Relaxed structures: R-3 CaPdF6(01-12) on R-3m Sb2Te2Se(0001)

4 cells of CaPdF6(01-12) on 7 of Sb2Te2Se(0001), with [4-3-11] along [41-50]; the film is strained by −2.6% and −4.9% in the plane and +1.8% along its normal. The learned potential PET-MAD placed the film on the substrate, for up to three pairs of terminations. DFT then relaxed up to 6 Å on each side of the interface, with the rest of the substrate held and the rest of the film rigid, and the same atoms of each slab alone.

The interface (20 Ca, 120 F, 20 Pd, 42 Sb, 21 Se and 42 Te atoms), relaxed in r2SCAN+rVV10:
265
Lattice="-2.0995 10.9095 0 -8.3982 -7.273 0 0 0 61.44" pbc="T T F"
Te -6.294 -3.638 6.608
Te -8.393 -0.001 6.608
Te -4.194 -0.001 6.608
Te -10.493 3.635 6.608
Te -6.294 3.635 6.608
Te -2.095 3.635 6.608
Te -4.194 7.272 6.608
Sb -8.395 -2.423 8.331
Sb -4.195 -2.423 8.331
Sb -6.295 1.214 8.331
Sb -2.096 1.213 8.331
Sb -8.395 4.85 8.331
Sb -4.195 4.85 8.331
Sb -2.096 8.486 8.331
Se -8.392 -4.846 10.128
Se -6.293 -1.21 10.128
Se -2.094 -1.21 10.128
Se -8.392 2.427 10.128
Se -4.193 2.427 10.128
Se -6.293 6.063 10.128
Se -2.094 6.063 10.128
Sb -6.299 -3.637 11.922
Sb -8.398 0 11.922
Sb -4.199 0 11.922
Sb 0 0 11.922
Sb -6.299 3.636 11.922
Sb -2.1 3.636 11.922
Sb -4.199 7.273 11.922
Te -8.398 -2.424 13.656
Te -4.199 -2.424 13.656
Te -6.299 1.212 13.656
Te -2.099 1.212 13.656
Te -8.398 4.849 13.656
Te -4.199 4.849 13.656
Te -2.099 8.485 13.656
Te -8.398 -4.849 16.765
Te -6.299 -1.212 16.765
Te -2.1 -1.212 16.765
Te -8.398 2.424 16.765
Te -4.199 2.424 16.765
Te -6.299 6.061 16.765
Te -2.099 6.061 16.765
Sb -6.299 -3.637 18.499
Sb -8.398 0 18.499
Sb -4.199 0 18.499
Sb 0 0 18.499
Sb -6.299 3.636 18.499
Sb -2.1 3.636 18.499
Sb -4.199 7.273 18.499
Se -8.398 -2.424 20.281
Se -4.199 -2.424 20.281
Se -6.299 1.212 20.281
Se -2.099 1.212 20.281
Se -8.398 4.849 20.281
Se -4.199 4.849 20.281
Se -2.099 8.485 20.281
Sb -8.398 -4.849 22.062
Sb -6.299 -1.212 22.062
Sb -2.1 -1.212 22.062
Sb -8.398 2.424 22.062
Sb -4.199 2.424 22.062
Sb -6.299 6.061 22.062
Sb -2.099 6.061 22.062
Te -6.299 -3.637 23.797
Te -8.398 0 23.797
Te -4.199 0 23.797
Te 0 0 23.797
Te -6.299 3.636 23.797
Te -2.1 3.636 23.797
Te -4.199 7.273 23.797
Te -8.398 -2.424 26.905
Te -4.199 -2.424 26.905
Te -6.299 1.212 26.905
Te -2.099 1.212 26.905
Te -8.398 4.849 26.905
Te -4.199 4.849 26.905
Te -2.099 8.485 26.905
Sb -8.398 -4.849 28.64
Sb -6.299 -1.212 28.64
Sb -2.1 -1.212 28.64
Sb -8.398 2.424 28.64
Sb -4.199 2.424 28.64
Sb -6.299 6.061 28.64
Sb -2.099 6.061 28.64
Se -6.331 -3.61 30.358
Se -8.421 0.02 30.373
Se -4.197 0.002 30.407
Se -10.49 3.633 30.389
Se -2.099 3.609 30.392
Se -6.301 3.653 30.387
Se -4.191 7.253 30.411
Sb -8.392 -2.43 32.217
Sb -4.212 -2.433 32.241
Sb -6.313 1.207 32.223
Sb -2.116 1.208 32.228
Sb -8.39 4.853 32.226
Sb -4.207 4.851 32.24
Sb -2.113 8.48 32.229
Te -8.392 -4.811 33.933
Te -6.309 -1.204 33.928
Te -2.139 -1.243 33.935
Te -4.209 2.379 33.917
Te -8.405 2.486 33.927
Te -6.274 6.03 33.942
Te -2.116 6.066 33.958
F -8.938 0.172 35.68
F -5.777 -3.108 35.974
F -1.559 0.807 35.962
F -4.597 4.509 35.98
F -6.253 0.817 36.472
F -3.173 -2.708 36.665
F -2.396 9.612 36.826
F -7.364 -6.074 36.864
F -2.026 4.751 36.896
F -3.405 2.381 37.059
F -7.611 -1.466 37.201
F -6.597 5.877 37.207
Pd -7.951 0.409 37.36
F -8.258 2.292 37.402
Pd -4.801 -3.189 37.609
Pd -0.626 0.44 37.588
Pd -3.736 4.176 37.651
F -5.085 -1.346 38.004
Ca -4.597 0.772 38.032
Ca -3.463 8.058 38.032
Ca -8.661 -3.111 38.172
F -2.327 -0.314 38.235
F -9.645 0.043 38.249
Ca -7.689 4.215 38.161
F -4.054 5.962 38.247
F -5.461 3.452 38.298
F -1.022 2.134 38.355
F -6.449 -3.731 38.471
F -6.84 0.674 39.109
F -3.714 -3.172 39.281
F -9.995 3.846 39.256
F -2.715 3.978 39.362
F -8.528 -2.025 40.042
F -4.325 1.532 40.049
F -7.509 5.211 40.069
F -3.272 8.826 40.05
F -7.39 -4.278 40.92
F -6.327 2.986 40.914
F -6.022 -1.814 40.991
F -3.128 -0.649 40.963
F -9.15 1.778 41.013
F -1.81 1.768 41.026
F -4.981 5.416 41.001
F -2.083 6.629 40.953
Ca -7.111 0.989 41.498
Ca -8.179 -6.256 41.577
Ca -3.995 -2.601 41.585
Ca -2.948 4.683 41.606
Pd -7.678 -2.546 41.681
Pd -3.471 1.078 41.693
Pd -6.629 4.714 41.69
Pd -2.42 8.353 41.689
F -5.126 0.396 42.326
F -8.276 4.032 42.326
F -0.927 4.032 42.326
F -4.077 7.669 42.326
F -8.052 -0.838 42.37
F -3.853 2.798 42.37
F -7.002 6.435 42.37
F -2.803 10.071 42.37
F -6.89 -2.945 43.374
F -2.691 0.692 43.374
F -5.84 4.328 43.374
F -1.641 7.965 43.374
F -8.526 -5.436 43.795
F -4.327 -1.799 43.795
F -7.477 1.837 43.795
F -3.277 5.474 43.795
F -6.093 -5.14 44.842
F -9.242 -1.503 44.842
F -1.894 -1.503 44.842
F -6.316 -0.269 44.8
F -5.043 2.133 44.842
F -9.465 3.368 44.8
F -2.116 3.368 44.8
F -5.266 7.004 44.8
Pd -7.747 -5.814 45.499
Ca -7.223 -2.177 45.5
Pd -3.548 -2.178 45.499
Pd -6.697 1.459 45.499
Ca -3.024 1.459 45.5
Ca -6.173 5.096 45.5
Pd -2.498 5.096 45.499
Ca -1.974 8.732 45.5
F -8.128 -4.086 46.199
F -5.202 -2.852 46.154
F -3.929 -0.449 46.199
F -8.352 0.784 46.154
F -1.003 0.784 46.154
F -7.079 3.187 46.199
F -4.153 4.421 46.154
F -2.88 6.824 46.199
F -5.916 1.08 47.203
F -9.065 4.717 47.203
F -1.717 4.717 47.203
F -4.866 8.353 47.203
F -7.553 -1.411 47.623
F -3.354 2.226 47.623
F -6.503 5.862 47.623
F -2.304 9.499 47.623
F -6.392 -3.517 48.628
F -9.541 0.12 48.628
F -2.193 0.12 48.628
F -5.342 3.756 48.628
F -5.119 -1.114 48.671
F -8.269 2.522 48.671
F -0.92 2.522 48.671
F -4.069 6.159 48.671
Ca -7.299 -5.425 49.328
Pd -6.774 -1.789 49.328
Ca -3.1 -1.789 49.328
Pd -9.923 1.848 49.328
Ca -6.25 1.848 49.328
Pd -2.574 1.848 49.328
Pd -5.724 5.484 49.328
Ca -2.05 5.485 49.328
F -8.419 -2.494 49.986
F -7.15 -0.061 50.032
F -4.22 1.143 49.986
F -10.299 3.575 50.032
F -2.951 3.575 50.032
F -7.369 4.779 49.986
F -6.1 7.212 50.032
F -3.17 8.416 49.986
F -5.951 -2.218 50.998
F -9.101 1.419 50.998
F -1.752 1.419 50.998
F -4.902 5.055 50.998
F -7.529 -4.804 51.525
F -3.33 -1.167 51.525
F -6.48 2.469 51.525
F -2.281 6.106 51.525
F -8.15 -0.793 52.519
F -3.951 2.843 52.519
F -7.1 6.48 52.519
F -2.901 10.116 52.519
F -5.216 0.391 52.559
F -8.365 4.028 52.559
F -1.016 4.028 52.559
F -4.166 7.664 52.559
Ca -6.096 -1.564 53.095
Ca -9.245 2.073 53.095
Ca -1.897 2.073 53.095
Ca -5.046 5.709 53.095
Pd -6.636 -5.135 53.223
Pd -2.437 -1.498 53.223
Pd -5.586 2.138 53.223
Pd -1.387 5.775 53.223
F -8.278 -5.834 53.938
F -7.017 -3.395 53.901
F -4.079 -2.198 53.938
F -2.818 0.242 53.901
F -7.229 1.439 53.938
F -5.968 3.878 53.901
F -3.029 5.075 53.938
F -1.769 7.515 53.901
F -8.888 -1.831 54.84
F -4.689 1.805 54.84
F -7.838 5.442 54.84
F -3.639 9.078 54.84

The strained slab of R-3 CaPdF6(01-12) alone (20 Ca, 120 F and 20 Pd atoms), relaxed in r2SCAN+rVV10:
160
Lattice="-2.0995 10.9095 0 -8.3982 -7.273 0 0 0 32" pbc="T T F"
F -8.609 1.668 6.636
F -4.384 5.346 6.652
F -6.207 -2.5 6.944
F -2.014 1.142 6.948
F -7.707 -5.239 7.461
F -3.502 -1.607 7.453
F -7.903 -0.692 7.632
F -3.707 2.961 7.619
F -6.502 6.639 7.629
F -2.31 10.275 7.625
F -6.213 1.468 7.774
F -2.007 5.112 7.802
Pd -4.924 -2.579 8.336
Ca -4.133 0.921 8.35
Pd -8.017 1.081 8.311
Pd -0.731 1.055 8.339
Pd -3.815 4.724 8.323
Ca -8.327 -2.732 8.352
Ca -7.752 4.943 8.478
Ca -3.552 8.571 8.476
F -9.816 0.676 8.823
F -5.619 4.317 8.817
F -5.416 -0.875 9.025
F -1.226 2.756 9.033
F -8.144 2.855 8.998
F -3.936 6.489 9.037
F -6.311 -3.55 9.234
F -2.119 0.082 9.231
F -7.888 -6.342 9.824
F -3.683 -2.698 9.822
F -7.382 0.511 10.067
F -3.198 4.125 10.075
F -8.592 -2.107 10.533
F -4.395 1.527 10.534
F -7.54 5.316 10.619
F -3.338 8.954 10.617
F -6.308 3.127 11.544
F -2.108 6.763 11.546
F -7.391 -4.176 11.577
F -6.109 -1.76 11.575
F -3.191 -0.54 11.579
F -1.909 1.876 11.575
F -9.287 1.978 11.606
F -5.088 5.615 11.606
Ca -8.277 -6.103 12.194
Ca -4.077 -2.467 12.193
Pd -7.768 -2.438 12.237
Ca -7.244 1.199 12.176
Pd -3.569 1.198 12.237
Ca -3.046 4.836 12.176
Pd -6.707 4.845 12.253
Pd -2.507 8.482 12.253
F -8.141 -0.711 12.931
F -5.215 0.523 12.887
F -3.942 2.926 12.931
F -8.364 4.159 12.887
F -1.016 4.159 12.887
F -7.091 6.562 12.931
F -4.165 7.796 12.887
F -2.892 10.199 12.931
F -6.978 -2.818 13.936
F -2.779 0.819 13.936
F -5.928 4.455 13.936
F -1.729 8.092 13.936
F -8.615 -5.309 14.356
F -4.416 -1.672 14.356
F -7.565 1.964 14.356
F -3.366 5.601 14.356
F -6.181 -5.012 15.403
F -9.331 -1.376 15.403
F -1.982 -1.376 15.403
F -6.404 -0.142 15.361
F -5.132 2.261 15.403
F -9.553 3.495 15.361
F -2.205 3.495 15.361
F -5.354 7.131 15.361
Pd -7.836 -5.687 16.06
Ca -7.312 -2.05 16.061
Pd -3.636 -2.05 16.06
Pd -6.786 1.586 16.06
Ca -3.112 1.586 16.061
Ca -6.262 5.223 16.061
Pd -2.587 5.223 16.06
Ca -2.063 8.86 16.061
F -5.291 -2.725 16.715
F -8.44 0.911 16.715
F -1.092 0.911 16.715
F -4.241 4.548 16.715
F -8.217 -3.959 16.76
F -4.018 -0.322 16.76
F -7.167 3.314 16.76
F -2.968 6.951 16.76
F -7.054 -6.066 17.764
F -2.855 -2.429 17.764
F -6.005 1.207 17.764
F -1.806 4.844 17.764
F -7.641 -1.284 18.184
F -3.442 2.353 18.184
F -6.591 5.99 18.184
F -2.392 9.626 18.184
F -6.48 -3.39 19.189
F -5.208 -0.987 19.232
F -9.63 0.247 19.189
F -2.281 0.247 19.189
F -8.357 2.649 19.232
F -1.009 2.649 19.232
F -5.43 3.883 19.189
F -4.158 6.286 19.232
Ca -7.388 -5.298 19.89
Pd -6.862 -1.662 19.889
Ca -3.189 -1.661 19.89
Pd -10.011 1.975 19.889
Ca -6.338 1.975 19.89
Pd -2.663 1.975 19.889
Pd -5.812 5.611 19.889
Ca -2.139 5.612 19.89
F -8.507 -2.367 20.548
F -4.308 1.27 20.548
F -7.458 4.906 20.548
F -3.259 8.543 20.548
F -7.238 0.066 20.593
F -10.387 3.702 20.593
F -3.039 3.702 20.593
F -6.189 7.339 20.593
F -6.04 -2.091 21.559
F -9.189 1.546 21.559
F -1.841 1.546 21.559
F -4.99 5.182 21.559
F -7.618 -4.677 22.086
F -3.419 -1.04 22.086
F -6.568 2.596 22.086
F -2.369 6.233 22.086
F -5.089 -4.303 23.08
F -8.238 -0.666 23.08
F -0.89 -0.666 23.08
F -5.304 0.518 23.12
F -4.039 2.97 23.08
F -8.453 4.155 23.12
F -1.105 4.155 23.12
F -4.254 7.791 23.12
Ca -6.184 -1.437 23.656
Ca -9.333 2.2 23.656
Ca -1.985 2.2 23.656
Ca -5.134 5.836 23.656
Pd -6.725 -5.008 23.785
Pd -2.526 -1.371 23.785
Pd -5.675 2.265 23.785
Pd -1.476 5.902 23.785
F -8.367 -5.707 24.5
F -7.106 -3.268 24.462
F -4.168 -2.071 24.5
F -2.907 0.369 24.462
F -7.317 1.566 24.5
F -6.056 4.005 24.462
F -3.118 5.202 24.5
F -1.857 7.642 24.462
F -8.977 -1.704 25.401
F -4.778 1.932 25.401
F -7.927 5.569 25.401
F -3.728 9.206 25.401
